Relaxed structures from a DFT study of interstitial H near the interface of amorphous Al2O3 on amorphous In3GaZn2O8

They can include metastable forms and reference structures, such as a clean host or a free molecule. Learned potentials proposed many of the starting structures, and made any amorphous part.

A periodic cell (Al52Ga10HIn30O158Zn20, charge +1), relaxed in r2SCAN:
271
Lattice="11 0 0 0 11 0 0 0 26.1985" pbc="T T T"
O 0.312 10.061 0.202
O 7.518 9.477 0.253
In 8.221 3.524 0.422
O 5.524 7.159 0.625
In 2.547 3.753 0.679
Zn 6.919 0.242 0.818
Zn 3.577 0.346 0.777
O 9.178 5.203 1.045
Ga 5.726 5.282 1.071
In 3.438 7.452 1.095
In 9.37 9.094 1.102
O 5.969 3.202 1.171
O 1.283 7.72 1.153
O 3.851 5.218 1.435
In 0.065 6.011 1.452
Zn 0.045 2.402 1.635
O 9.174 2.25 1.721
O 3.268 9.676 1.735
O 3.304 2.034 1.937
Zn 1.331 9.714 1.942
O 1.022 3.967 2.29
O 5.851 0.116 2.449
O 9.427 7.497 2.454
O 0.868 0.775 2.559
O 8.86 10.531 2.568
In 5.344 2.128 2.824
O 6.486 5.641 2.819
Zn 8.431 5.741 2.764
O 3.903 7.282 3.147
Zn 4.192 5.225 3.433
Ga 10.328 0.077 3.528
Ga 2.34 1.506 3.476
Zn 8.896 2.749 3.547
O 0.557 6.496 3.634
O 0.262 9.431 3.628
In 4.3 9.433 3.564
O 7.189 1.973 3.945
O 9.452 4.524 4.055
In 7.278 10.683 4.148
Ga 10.202 7.74 4.158
O 6.171 8.898 4.204
O 3.531 0.329 4.3
O 4.747 3.539 4.256
Zn 2.3 7.103 4.28
In 0.666 4.428 4.352
O 10.111 1.533 4.59
In 6.467 6.896 4.698
O 2.68 5.281 4.806
O 1.821 2.571 4.896
O 8.583 7.134 5.088
O 2.992 8.641 5.264
Zn 1.248 9.489 5.324
O 8.908 10.17 5.517
In 6.4 2.873 5.652
O 6.889 4.986 5.806
O 10.92 8.113 5.913
O 6.335 0.459 5.959
Zn 4.309 0.483 6.068
In 3.255 3.848 6.108
In 9.008 5.034 6.109
In 9.265 1.031 6.446
O 0.159 4.825 6.376
O 5.263 6.941 6.416
Zn 1.307 1.573 6.538
O 4.614 2.358 6.655
O 8.267 2.945 6.721
O 1.499 10.659 6.786
In 8.969 8.476 6.943
Zn 0.406 6.589 7.119
In 3.873 8.228 7.157
Zn 6.013 5.496 7.506
O 10.76 1.762 7.631
O 4.329 10.282 7.65
O 9.422 6.453 7.701
O 2.238 2.861 7.753
O 4.202 4.774 7.954
O 7.191 8.747 8.005
In 6.467 10.732 7.96
O 1.702 7.78 8.066
Ga 0.946 9.573 8.133
O 8.369 0.581 8.303
O 10.185 9.45 8.566
In 4.175 2.63 8.726
In 7.938 2.721 8.813
O 6.052 1.724 8.974
In 0.505 3.098 9.012
O 7.059 4.727 9.05
O 4.393 7.953 9.217
Zn 8.857 5.705 9.394
O 9.614 3.864 9.699
In 3.856 5.646 9.777
In 3.91 10.081 9.822
In 6.512 8.078 9.908
O 1.748 9.817 9.853
In 9.552 10.957 9.937
O 3.404 1.175 10.034
Zn 1.455 7.846 10.133
O 6.013 10.18 10.195
O 1.935 4.024 10.326
O 10.938 1.454 10.444
O 8.316 7.241 10.46
O 4.642 3.686 10.615
Zn 1.638 0.656 10.67
Zn 6.228 1.135 10.837
O 8.159 1.471 10.793
O 5.564 6.315 10.929
Zn 6.46 4.581 11.029
O 0.033 6.857 11.021
O 2.727 6.74 11.131
Ga 3.153 2.978 11.539
Ga 9.593 7.827 11.616
In 9.378 2.818 11.689
O 9.883 9.669 11.729
In 1.269 5.355 11.927
O 3.751 9.548 11.986
O 2.258 1.532 12.338
O 7.846 4.279 12.34
In 4.454 7.434 12.276
O 10.969 3.687 12.545
O 5.404 1.207 12.569
O 6.251 8.487 12.631
O 2.919 4.295 12.827
Zn 5.506 10.291 12.767
H 8.196 6.637 12.951
O 8.758 7.349 13.301
O 10.165 1.065 13.359
Ga 10.505 10.127 13.459
Ga 0.956 1.645 13.566
In 2.519 9.405 13.617
O 0.58 8.53 13.738
O 0.706 5.728 13.971
O 3.405 7.487 13.996
Ga 5.902 2.012 14.119
O 5.673 3.864 14.085
Al 7.516 4.189 14.111
Al 10.911 4.219 14.214
O 7.715 2.384 14.409
Zn 3.886 4.559 14.363
O 1.239 10.941 14.427
In 7.18 8.497 14.495
O 6.318 10.427 14.627
O 0.887 2.913 14.845
O 9.313 4.509 14.841
Al 0.649 7.173 14.895
O 9.325 9.959 14.876
O 7.214 5.729 15.2
In 9.079 1.117 15.316
O 3.032 9.399 15.67
O 5.199 1.575 15.84
O 10.112 7.247 15.811
Al 3.611 7.632 15.841
O 4.014 5.769 15.908
Al 8.894 5.937 15.859
O 5.579 7.691 15.894
O 1.861 6.892 16.131
Al 6.074 0.053 16.241
Al 1.774 10.508 16.222
O 2.955 3.541 16.312
Al 5.753 5.867 16.331
Al 9.704 8.937 16.304
Al 1.201 2.662 16.61
O 8.005 8.465 16.553
O 10.333 2.071 16.739
Al 2.308 5.215 16.675
O 7.732 0.406 16.805
O 2.016 1.12 16.811
Al 4.503 2.861 16.915
O 0.249 9.705 16.886
O 0.554 4.356 17.015
O 5.722 4.167 17.13
O 8.809 5.129 17.42
Al 6.468 8.285 17.44
O 5.425 9.854 17.355
Al 9.72 3.579 17.457
O 3.788 7.764 17.832
O 7.991 2.875 17.869
O 6.576 6.407 17.914
Al 7.207 4.456 18.087
O 2.542 10.254 18.177
Al 4.043 9.412 18.342
Al 7.838 1.219 18.371
O 4.172 2.017 18.413
O 2.467 5.335 18.428
Al 0.786 9.635 18.647
Al 2.501 1.119 18.684
O 1.373 2.591 18.701
Al 2.654 6.985 18.944
Al 1.042 4.407 19.092
O 1.265 8.017 19.14
O 6.399 0.598 19.173
O 10.161 3.515 19.215
O 6.752 8.562 19.2
O 10.093 9.121 19.236
O 9.277 0.89 19.36
O 10.957 5.78 19.438
O 0.755 0.232 19.521
Al 10.836 1.855 19.522
Al 7.143 6.832 19.659
O 7.452 4.778 19.837
Al 10.599 7.468 19.901
Al 5.02 1.568 19.963
Al 9.364 5.074 19.994
O 8.853 6.848 20.024
O 4.466 9.383 20.127
Al 6.313 10.005 20.287
Al 9.415 10.361 20.26
O 3.291 0.909 20.376
O 3.362 6.805 20.541
O 5.86 6.414 20.838
O 1.779 4.323 20.878
O 5.863 2.863 20.954
O 7.908 10.223 21.061
O 0.411 1.925 21.242
Al 6.064 4.666 21.322
Al 4.758 7.787 21.295
O 5.497 0.395 21.385
Al 0.907 0.21 21.463
O 2.026 9.842 21.527
Al 3.739 10.516 21.481
Al 2.876 5.516 21.636
O 0.087 7.457 21.613
O 9.776 4.66 21.651
O 10.362 10.422 21.723
O 6.104 8.808 21.944
Al 1.316 3.117 22.091
O 4.296 4.596 22.198
Al 6.446 1.702 22.312
Al 1.639 8.178 22.388
Al 0.043 5.785 22.542
O 3.56 8.284 22.583
O 8.11 2.311 22.698
Al 7.483 9.593 22.657
O 7.115 4.88 22.824
O 1.818 6.319 22.795
O 2.71 2.437 23.003
Al 8.752 4.116 22.995
O 0.582 4.065 23.337
O 3.92 10.928 23.296
O 0.968 0.439 23.414
Al 10.382 10.009 23.426
Al 4.083 3.43 23.528
O 8.908 8.915 23.466
O 6.954 0.097 23.558
O 5.529 2.417 23.689
O 9.744 5.908 23.775
Al 2.596 0.882 23.883
O 0.677 8.818 23.856
O 4.922 6.428 24.077
Al 6.475 5.768 24.245
Al 4.07 7.905 24.214
Al 8.502 1.53 24.272
Al 9.165 7.398 24.428
Al 5.346 10.805 24.359
O 9.782 0.331 24.56
O 9.292 3.37 24.609
O 7.471 7.126 24.841
O 5.315 9.096 24.819
Al 0.03 3.84 24.978
O 3.952 3.396 25.312
O 2.742 8.04 25.343
Al 0.48 0.599 25.369
O 2.3 0.621 25.558
Al 5.639 2.6 25.602
O 6.536 4.605 25.58
Al 0.947 8.404 25.626
O 7.413 1.793 25.661
O 5.141 0.773 25.836
O 10.187 7.778 25.804
Al 6.482 8.223 25.84
O 0.401 2.32 25.863
O 0.968 4.944 25.989

A periodic cell (Al52Ga10HIn30O158Zn20, charge -1), relaxed in r2SCAN:
271
Lattice="11 0 0 0 11 0 0 0 26.1985" pbc="T T T"
O 7.545 9.502 0.218
O 0.336 10.088 0.185
In 8.209 3.557 0.408
In 2.549 3.751 0.648
O 5.517 7.184 0.579
Zn 6.973 0.276 0.805
Zn 3.6 0.35 0.767
O 9.223 5.215 0.974
Ga 5.715 5.297 1.029
O 5.966 3.21 1.127
In 3.445 7.477 1.095
O 1.296 7.752 1.136
In 9.398 9.124 1.069
O 3.841 5.238 1.403
In 0.098 6.027 1.426
Zn 0.032 2.406 1.637
O 9.159 2.26 1.686
O 3.265 9.684 1.721
O 3.278 2.041 1.902
Zn 1.327 9.739 1.962
O 1.024 3.978 2.258
O 5.856 0.138 2.388
O 9.458 7.506 2.387
O 8.86 10.543 2.546
O 0.849 0.784 2.57
O 6.53 5.651 2.713
Zn 8.465 5.749 2.702
In 5.322 2.136 2.78
O 3.916 7.276 3.156
Zn 4.113 5.208 3.414
Ga 2.331 1.533 3.474
Zn 8.863 2.745 3.521
Ga 10.306 0.075 3.558
O 0.573 6.507 3.599
O 0.253 9.437 3.645
In 4.265 9.454 3.571
O 7.152 1.986 3.92
O 9.44 4.524 3.995
Ga 10.211 7.738 4.103
In 7.258 10.718 4.118
O 4.702 3.542 4.192
O 6.156 8.935 4.167
O 3.567 0.379 4.262
In 0.641 4.429 4.322
Zn 2.303 7.127 4.311
In 6.41 6.897 4.549
O 10.051 1.544 4.59
O 2.642 5.287 4.812
O 1.775 2.57 4.896
O 8.547 7.141 4.978
O 2.929 8.728 5.232
Zn 1.166 9.502 5.423
O 8.899 10.194 5.497
In 6.315 2.897 5.612
O 6.855 5.01 5.657
O 10.854 8.086 5.903
Zn 4.34 0.483 6.037
O 6.376 0.493 5.98
In 8.958 5.011 6.054
In 3.159 3.884 6.175
O 5.151 6.936 6.246
O 0.099 4.853 6.316
In 9.162 1.07 6.456
Zn 1.193 1.575 6.542
O 4.526 2.355 6.603
O 8.136 2.978 6.736
In 8.876 8.421 6.775
O 1.148 10.644 6.934
Zn 0.375 6.569 7.108
In 3.86 8.233 7.127
Zn 5.894 5.511 7.306
O 10.618 2.006 7.513
O 4.33 10.286 7.62
O 2.136 2.846 7.75
O 9.347 6.465 7.657
O 1.748 7.758 7.94
O 7.189 8.767 7.926
O 4.198 4.694 8.033
In 6.458 10.782 8.007
Ga 0.894 9.463 8.303
O 8.375 0.592 8.378
In 4.022 2.533 8.686
In 7.792 2.809 8.827
O 6.858 4.88 8.926
O 5.962 1.715 8.963
O 10.167 9.198 8.996
In 0.398 3.059 9.069
O 4.402 7.956 9.216
Zn 8.67 5.684 9.281
O 9.478 3.924 9.733
In 6.603 8.068 9.797
In 3.96 10.09 9.82
Zn 2.256 7.509 9.882
O 1.831 9.656 9.907
O 3.272 1.079 9.987
In 4.765 5.278 9.983
In 9.307 0.061 10.164
O 6.106 10.093 10.24
O 10.858 1.404 10.416
O 1.789 3.795 10.441
Zn 1.512 0.49 10.647
O 8.543 7.207 10.591
Ga 10.182 8.129 10.6
O 4.611 3.319 10.735
O 0.524 6.911 10.749
O 7.979 1.707 10.877
Zn 5.98 1.837 10.971
O 3.207 6.317 11.103
O 6.021 6.463 11.176
Ga 2.995 2.815 11.566
In 9.248 3.04 11.738
O 9.919 9.63 11.726
In 1.421 5.321 11.899
O 3.849 9.465 11.956
Zn 7.739 6.31 12.198
O 2.177 1.318 12.334
In 4.571 7.445 12.33
Zn 5.773 10.252 12.299
O 5.431 1.075 12.628
O 10.95 3.559 12.65
O 7.999 4.471 12.715
O 6.42 8.509 12.786
O 2.829 4.079 12.93
O 10.158 0.928 13.438
Ga 10.531 10.032 13.481
Ga 0.899 1.627 13.565
In 2.615 9.485 13.613
H 9.37 7.426 13.732
O 0.654 8.52 13.768
O 0.632 5.752 13.893
O 8.535 7.016 13.996
O 3.438 7.528 13.993
O 5.619 3.548 14.196
Ga 5.989 1.654 14.267
Al 7.347 4.021 14.298
Al 10.963 4.194 14.289
Zn 3.879 4.276 14.436
O 7.777 2.285 14.488
O 1.293 10.931 14.489
In 7.204 8.718 14.662
O 6.42 10.66 14.789
O 0.96 2.872 14.882
Al 0.729 7.155 14.91
O 9.336 9.845 14.918
O 9.538 4.383 15.299
In 9.182 1.063 15.399
O 7.175 5.42 15.439
O 3.096 9.393 15.706
Al 8.879 6.009 15.838
Al 3.663 7.619 15.822
O 4.055 5.734 15.869
O 10.244 7.239 15.91
O 5.646 7.665 15.932
O 5.288 1.554 16.079
O 1.939 6.86 16.123
Al 1.827 10.509 16.223
O 3.031 3.511 16.335
Al 5.729 5.83 16.436
Al 9.776 8.895 16.392
Al 6.193 0.092 16.484
Al 1.263 2.638 16.648
Al 2.399 5.2 16.688
O 8.076 8.412 16.669
O 10.421 2.068 16.817
O 7.897 0.353 16.944
O 2.083 1.101 16.863
O 0.304 9.727 16.915
Al 4.545 2.856 17.031
O 0.682 4.373 17.025
Al 9.777 3.725 17.234
O 5.668 4.193 17.339
O 5.496 9.802 17.429
O 8.855 5.285 17.541
Al 6.518 8.238 17.512
O 8.037 2.942 17.76
O 3.825 7.741 17.842
O 6.565 6.424 17.992
Al 7.266 4.506 18.095
O 2.594 10.249 18.238
Al 7.908 1.329 18.409
O 2.544 5.335 18.443
Al 4.073 9.384 18.356
O 4.148 2.03 18.514
Al 2.516 1.111 18.731
O 1.431 2.612 18.712
Al 0.838 9.659 18.663
Al 1.07 4.427 19.043
Al 2.681 6.986 18.956
O 6.427 0.665 19.144
O 10.205 3.576 19.104
O 1.304 8.036 19.149
O 10.13 9.157 19.24
O 6.806 8.563 19.263
O 9.299 0.973 19.426
O 0.034 5.824 19.435
O 0.777 0.273 19.496
Al 10.856 1.923 19.457
Al 7.19 6.834 19.71
O 7.485 4.779 19.864
Al 9.42 5.091 19.898
Al 10.632 7.495 19.899
Al 5.027 1.576 20.007
O 8.902 6.863 20.036
O 4.504 9.382 20.139
Al 6.344 10.023 20.285
Al 9.445 10.41 20.254
O 3.278 0.903 20.454
O 3.403 6.827 20.552
O 1.805 4.351 20.871
O 5.9 6.422 20.875
O 5.895 2.861 20.973
O 7.937 10.261 21.057
O 0.424 1.965 21.205
Al 6.112 4.665 21.308
Al 4.804 7.796 21.311
Al 0.944 0.256 21.422
O 5.531 0.393 21.373
O 2.017 9.841 21.503
Al 3.743 10.478 21.498
O 9.816 4.677 21.589
Al 2.909 5.528 21.627
O 0.107 7.487 21.614
O 10.396 10.465 21.708
O 6.145 8.82 21.963
Al 1.329 3.143 22.067
O 4.327 4.604 22.183
Al 6.491 1.697 22.316
Al 1.655 8.201 22.375
Al 0.067 5.802 22.494
O 3.589 8.35 22.57
O 8.149 2.33 22.68
Al 7.52 9.622 22.651
O 7.152 4.89 22.813
O 1.848 6.346 22.778
O 2.722 2.468 22.991
Al 8.8 4.156 22.953
O 0.591 4.087 23.317
O 3.937 10.95 23.289
O 0.993 0.472 23.389
O 8.95 8.951 23.45
Al 10.426 10.053 23.407
O 6.967 0.117 23.538
Al 4.109 3.439 23.502
O 5.55 2.421 23.673
O 9.751 5.927 23.721
O 0.714 8.857 23.843
Al 2.617 0.913 23.866
O 4.956 6.474 24.008
Al 6.5 5.798 24.212
Al 4.093 7.938 24.201
Al 8.564 1.599 24.265
Al 5.368 10.828 24.344
Al 9.193 7.422 24.394
O 9.815 0.37 24.548
O 9.317 3.398 24.584
O 7.496 7.157 24.813
O 5.332 9.125 24.809
Al 0.049 3.87 24.964
O 3.97 3.416 25.282
O 2.763 8.055 25.326
Al 0.508 0.628 25.364
O 2.323 0.647 25.54
O 6.542 4.641 25.55
O 7.436 1.819 25.628
Al 5.648 2.604 25.576
Al 0.972 8.432 25.61
O 5.153 0.793 25.814
O 10.218 7.8 25.764
Al 6.502 8.248 25.82
O 0.422 2.35 25.855
O 1 4.975 25.953

A periodic cell (Al52Ga10HIn30O158Zn20, charge -1), relaxed in r2SCAN:
271
Lattice="11 0 0 0 11 0 0 0 26.1985" pbc="T T T"
O 7.53 9.483 0.233
O 0.33 10.062 0.187
In 8.197 3.538 0.438
O 5.512 7.159 0.605
In 2.541 3.741 0.675
Zn 3.603 0.343 0.794
Zn 6.981 0.26 0.842
O 9.19 5.209 1.012
Ga 5.71 5.275 1.062
In 3.433 7.457 1.107
O 1.279 7.72 1.149
In 9.379 9.095 1.098
O 5.956 3.193 1.157
O 3.835 5.223 1.418
In 0.078 5.998 1.469
O 9.159 2.254 1.712
Zn 0.032 2.4 1.651
O 3.265 9.667 1.729
O 3.279 2.039 1.925
Zn 1.329 9.721 1.95
O 1.009 3.971 2.288
O 5.842 0.127 2.412
O 9.418 7.491 2.43
O 8.836 10.551 2.53
O 0.852 0.767 2.556
Zn 8.428 5.742 2.742
In 5.316 2.127 2.821
O 6.492 5.624 2.776
O 3.9 7.268 3.16
Zn 4.144 5.219 3.426
Ga 10.298 0.07 3.528
Ga 2.317 1.516 3.48
Zn 8.868 2.758 3.543
O 0.548 6.499 3.632
O 0.223 9.419 3.606
In 4.277 9.44 3.579
O 7.163 1.979 3.934
O 9.434 4.532 4.041
Ga 10.181 7.729 4.139
In 7.249 10.691 4.133
O 4.719 3.55 4.235
O 6.164 8.894 4.165
O 3.551 0.366 4.272
Zn 2.294 7.113 4.312
In 0.64 4.426 4.362
O 10.096 1.548 4.563
In 6.404 6.876 4.657
O 2.644 5.283 4.808
O 1.792 2.575 4.901
O 8.539 7.124 5.046
O 2.963 8.694 5.245
Zn 1.194 9.468 5.326
O 8.903 10.177 5.482
In 6.371 2.892 5.641
O 6.852 5.001 5.796
O 10.854 8.103 5.912
O 6.33 0.448 5.952
Zn 4.311 0.501 6.051
In 3.228 3.865 6.127
In 8.972 5.029 6.107
In 9.257 1.053 6.42
O 0.117 4.828 6.386
O 5.237 6.974 6.41
Zn 1.257 1.596 6.557
O 4.595 2.366 6.637
O 8.238 2.95 6.7
In 8.854 8.437 6.838
O 1.238 10.669 6.778
Zn 0.367 6.59 7.131
In 3.856 8.261 7.17
Zn 5.973 5.527 7.504
O 4.284 10.329 7.65
O 10.703 1.821 7.65
O 9.372 6.479 7.711
O 2.22 2.849 7.752
O 4.188 4.761 7.961
O 1.725 7.825 7.954
O 7.164 8.743 8.027
In 6.446 10.734 7.964
Ga 0.906 9.556 8.157
O 8.377 0.541 8.264
In 4.165 2.621 8.716
In 7.914 2.737 8.796
O 10.151 9.265 8.785
O 6.039 1.706 8.948
In 0.493 3.179 9.01
O 7.001 4.72 9.043
O 4.298 8.035 9.276
Zn 8.762 5.651 9.38
O 9.576 3.877 9.676
O 1.757 9.858 9.819
In 9.526 0.128 9.941
In 3.87 5.521 9.853
In 6.478 8.087 9.948
In 3.924 10.165 9.853
Zn 1.893 7.835 9.979
O 3.38 1.24 10.093
O 6.024 10.215 10.223
O 1.993 4.068 10.297
Ga 9.932 8.13 10.332
O 10.951 1.548 10.442
O 8.346 7.25 10.48
O 0.252 6.924 10.601
Zn 1.596 0.643 10.705
O 4.677 3.627 10.65
Zn 6.199 1.194 10.848
O 8.121 1.548 10.762
O 5.576 6.321 10.936
Zn 6.46 4.574 11.059
O 2.815 6.713 11.224
Ga 3.123 2.94 11.545
O 9.906 9.633 11.496
In 9.379 2.837 11.74
In 1.259 5.445 11.879
O 3.73 9.586 12.027
In 4.459 7.467 12.314
O 2.183 1.523 12.356
O 10.893 3.97 12.415
O 7.807 4.222 12.363
H 8.432 7.448 12.548
O 5.411 1.245 12.609
O 6.247 8.503 12.615
O 2.912 4.299 12.793
Zn 5.498 10.321 12.776
O 10.061 1.403 13.326
Ga 10.022 9.193 13.27
O 8.791 7.728 13.416
Ga 0.886 1.513 13.61
In 2.491 9.486 13.671
O 0.639 8.444 13.769
O 0.821 5.713 14.03
Ga 5.881 2.088 14.147
O 5.654 3.938 14.139
Al 7.523 4.231 14.125
Al 10.93 4.236 14.129
O 3.417 7.551 14.053
Zn 3.848 4.614 14.326
O 7.662 2.45 14.532
In 7.065 8.443 14.537
O 1.351 0.004 14.564
O 6.3 10.399 14.642
O 0.914 2.939 14.771
O 9.347 4.563 14.812
O 9.418 9.985 14.829
Al 0.709 7.135 14.964
In 9.12 1.119 15.208
O 7.234 5.77 15.228
O 10.134 7.273 15.821
O 3.031 9.4 15.761
O 5.199 1.575 15.865
O 4.018 5.774 15.925
Al 8.926 5.95 15.861
Al 3.608 7.65 15.884
O 5.576 7.689 15.947
Al 6.106 0.063 16.241
O 1.88 6.894 16.232
O 2.967 3.536 16.319
Al 5.758 5.859 16.349
Al 9.719 8.986 16.294
Al 1.785 10.549 16.272
Al 1.201 2.673 16.523
O 8.024 8.505 16.571
O 10.355 2.087 16.695
Al 2.342 5.203 16.708
O 7.78 0.409 16.772
O 2.01 1.161 16.901
Al 4.512 2.864 16.926
O 0.25 9.732 16.939
O 0.597 4.336 17.065
O 5.731 4.175 17.156
O 8.836 5.122 17.416
O 5.456 9.869 17.376
Al 9.737 3.561 17.456
Al 6.499 8.298 17.467
O 8.006 2.875 17.876
O 6.605 6.41 17.928
O 3.819 7.77 17.875
Al 7.232 4.455 18.089
O 2.551 10.281 18.237
Al 7.871 1.211 18.344
Al 4.052 9.432 18.341
O 4.193 2.042 18.44
O 2.507 5.327 18.464
Al 2.513 1.16 18.724
Al 0.797 9.647 18.684
O 1.391 2.6 18.831
Al 2.668 6.988 18.959
Al 1.063 4.401 19.096
O 6.431 0.604 19.169
O 10.153 3.512 19.223
O 1.281 8.021 19.162
O 6.778 8.562 19.223
O 10.109 9.118 19.281
O 9.291 0.897 19.366
O 10.975 5.778 19.437
O 0.743 0.231 19.582
Al 10.849 1.868 19.568
Al 7.162 6.827 19.669
O 7.468 4.779 19.843
Al 10.616 7.464 19.912
Al 5.05 1.573 19.97
Al 9.384 5.067 19.995
O 8.871 6.839 20.037
O 4.486 9.393 20.135
Al 6.332 10.013 20.288
Al 9.439 10.377 20.279
O 3.316 0.925 20.403
O 3.371 6.815 20.562
O 5.871 6.414 20.841
O 1.771 4.353 20.918
O 5.889 2.863 20.963
O 7.924 10.231 21.069
O 0.389 1.931 21.301
Al 6.08 4.665 21.321
Al 4.774 7.795 21.3
O 5.523 0.396 21.384
Al 0.907 0.216 21.501
O 2.034 9.851 21.543
Al 3.751 10.521 21.486
O 0.108 7.447 21.623
O 9.798 4.658 21.653
Al 2.89 5.529 21.658
O 10.362 10.428 21.759
O 6.123 8.805 21.95
Al 1.319 3.129 22.111
O 4.309 4.593 22.192
Al 6.47 1.696 22.322
Al 1.653 8.186 22.399
Al 0.064 5.784 22.551
O 3.576 8.304 22.587
O 8.129 2.318 22.703
Al 7.493 9.6 22.661
O 7.129 4.887 22.822
O 1.839 6.333 22.825
O 2.718 2.443 23.007
Al 8.769 4.135 23.001
O 3.936 10.939 23.297
O 0.989 0.441 23.438
O 0.591 4.077 23.359
Al 4.097 3.43 23.523
O 8.909 8.913 23.475
Al 10.38 10.005 23.454
O 6.956 0.098 23.553
O 5.542 2.421 23.683
O 9.738 5.907 23.765
Al 2.619 0.892 23.898
O 0.685 8.82 23.857
O 4.926 6.433 24.046
Al 6.475 5.771 24.241
Al 4.077 7.907 24.218
Al 8.536 1.565 24.285
Al 9.162 7.394 24.432
Al 5.36 10.805 24.365
O 9.793 0.342 24.569
O 9.3 3.376 24.612
O 7.469 7.125 24.841
O 5.322 9.096 24.815
Al 0.031 3.846 24.998
O 3.956 3.398 25.3
O 2.747 8.041 25.34
Al 0.503 0.604 25.377
O 2.321 0.637 25.571
Al 5.638 2.592 25.599
O 6.528 4.604 25.566
Al 0.954 8.403 25.629
O 7.423 1.798 25.655
O 5.143 0.779 25.824
O 10.193 7.786 25.79
Al 6.486 8.228 25.845
O 0.404 2.323 25.87
O 0.976 4.953 25.987
